Relaxed surfaces of AlGa4Ir2Co3 (C2/m)

Miller indices refer to the conventional cell with roughly a = 8.3 Å, b = 5.9 Å, c = 10.5 Å, beta = 100.9°. A slab's termination, or an adsorbate's site, needn't be the most stable one. Unless it was free, the lattice is the bulk crystal's, which may come from another functional.

A (001) slab (8 Al, 24 Co, 32 Ga and 16 Ir atoms), relaxed in r2SCAN:
80
Lattice="5.8785 0 0 0 8.2911 0 0 0 32.8155" pbc="T T F"
Ga 2.939 1.131 6.923
Ga 0 5.277 6.923
Al 0 1.13 7.078
Al 2.939 5.275 7.078
Ir 1.469 3.202 7.252
Ir 4.41 3.202 7.252
Ir 1.471 7.347 7.252
Ir 4.408 7.347 7.252
Co 1.479 1.147 9.284
Co 4.4 1.147 9.284
Ga 0 3.218 9.282
Ga 2.939 3.237 9.281
Co 1.46 5.292 9.284
Co 4.418 5.292 9.284
Ga 0 7.383 9.281
Ga 2.939 7.364 9.282
Ga 0 1.192 11.242
Ga 2.939 1.195 11.247
Co 1.47 3.26 11.246
Co 4.409 3.26 11.246
Ga 0 5.341 11.247
Ga 2.939 5.338 11.242
Co 1.469 7.405 11.246
Co 4.409 7.405 11.246
Ga 0 3.342 13.189
Ga 2.939 3.302 13.197
Ga 0 7.448 13.197
Ga 2.939 7.488 13.189
Co 1.465 1.258 13.256
Co 4.413 1.258 13.256
Co 1.474 5.403 13.256
Co 4.404 5.403 13.256
Ga 0 1.281 15.262
Al 2.939 1.291 15.299
Ir 1.468 3.36 15.338
Ir 4.411 3.36 15.338
Al 0 5.437 15.299
Ga 2.939 5.427 15.262
Ir 1.472 7.506 15.338
Ir 4.407 7.506 15.338
Ir 1.468 1.301 17.477
Ir 4.411 1.301 17.477
Al 2.939 3.37 17.516
Ir 1.472 5.447 17.477
Ir 4.407 5.447 17.477
Al 0 7.516 17.516
Ga 0 3.38 17.554
Ga 2.939 7.526 17.554
Ga 0 1.319 19.626
Ga 2.939 1.36 19.619
Co 1.465 3.404 19.56
Co 4.413 3.404 19.56
Ga 0 5.505 19.619
Ga 2.939 5.465 19.626
Co 1.474 7.55 19.56
Co 4.404 7.55 19.56
Co 1.47 1.402 21.57
Co 4.409 1.402 21.57
Ga 0 3.469 21.573
Ga 2.939 3.466 21.568
Co 1.469 5.548 21.57
Co 4.409 5.548 21.57
Ga 0 7.612 21.568
Ga 2.939 7.615 21.573
Ga 0 1.443 23.533
Ga 2.939 1.425 23.534
Co 1.479 3.515 23.532
Co 4.4 3.515 23.532
Ga 0 5.57 23.534
Ga 2.939 5.589 23.533
Co 1.46 7.66 23.532
Co 4.418 7.66 23.532
Ir 1.469 1.46 25.564
Ir 4.41 1.46 25.564
Ir 1.471 5.606 25.564
Ir 4.408 5.606 25.564
Al 0 3.532 25.738
Al 2.939 7.678 25.738
Ga 2.939 3.531 25.892
Ga 0 7.676 25.892

A (20-1) slab (8 Al, 24 Co, 32 Ga and 16 Ir atoms, net moment 1.3 μB), relaxed in r2SCAN with the first 38 atoms held:
80
Lattice="5.8785 0 0 2.9392 10.5774 0 0 0 30.4956" pbc="T T F"
Ir 4.411 9.567 11.673
Ir 7.346 9.567 11.673
Ga 2.939 1.088 12.121
Ga 5.878 1.088 12.08
Co 1.469 3.005 12.455
Co 4.41 3.005 12.455
Ga 2.939 4.922 12.789
Ga 5.878 4.922 12.831
Ir 4.407 7.02 13.237
Ir 7.35 7.02 13.237
Al 5.878 9.147 13.707
Ga 2.939 9.186 13.706
Co 1.467 0.57 14.12
Co 4.412 0.57 14.12
Ga 2.939 2.55 14.48
Ga 5.878 2.547 14.474
Co 1.472 4.526 14.834
Co 4.406 4.526 14.834
Ga 2.939 6.488 15.248
Al 5.878 6.527 15.247
Ir 4.407 8.653 15.717
Ir 7.35 8.653 15.717
Ga 2.939 0.175 16.123
Ga 5.878 0.174 16.165
Co 1.47 2.091 16.499
Co 4.408 2.091 16.499
Ga 5.878 4.009 16.833
Ga 2.939 4.008 16.874
Ir 4.411 6.107 17.281
Ir 7.346 6.107 17.281
Ga 5.878 8.273 17.749
Al 2.939 8.233 17.75
Co 4.412 10.234 18.164
Co 7.345 10.234 18.164
Ga 2.939 1.633 18.518
Ga 5.878 1.636 18.524
Co 1.467 3.613 18.877
Co 4.412 3.613 18.877
Al 5.878 8.684 7.275
Ir 4.338 10.574 7.724
Ir 7.419 10.574 7.724
Ga 2.939 1.97 7.905
Ga 5.878 2.076 7.934
Co 1.497 3.863 8.568
Co 4.381 3.863 8.568
Ga 2.939 5.824 8.687
Ga 5.878 5.773 8.698
Ir 4.404 7.837 9.123
Ir 7.353 7.837 9.123
Al 2.939 9.929 9.611
Ga 5.878 10.076 9.629
Co 1.467 1.468 10.141
Co 4.411 1.468 10.141
Ga 2.939 3.435 10.477
Ga 5.878 3.445 10.472
Co 4.409 5.43 10.846
Co 7.348 5.43 10.846
Ga 5.878 7.412 11.137
Al 2.939 7.439 11.167
Ga 5.878 5.61 19.346
Al 2.939 5.653 19.397
Ir 4.411 7.748 19.763
Ir 7.346 7.748 19.763
Ga 2.939 9.841 20.137
Ga 5.878 9.853 20.192
Co 1.463 1.209 20.474
Co 4.416 1.209 20.474
Ga 2.939 3.186 20.756
Ga 5.878 3.225 20.917
Ir 4.414 5.279 21.442
Ir 7.343 5.279 21.442
Al 5.878 7.332 21.92
Ga 2.939 7.349 22.022
Co 4.383 9.34 22.093
Co 7.374 9.34 22.093
Ga 5.878 0.689 22.577
Ga 2.939 0.614 22.658
Co 1.555 2.613 22.7
Co 4.324 2.613 22.7
Ga 2.939 4.474 23.294
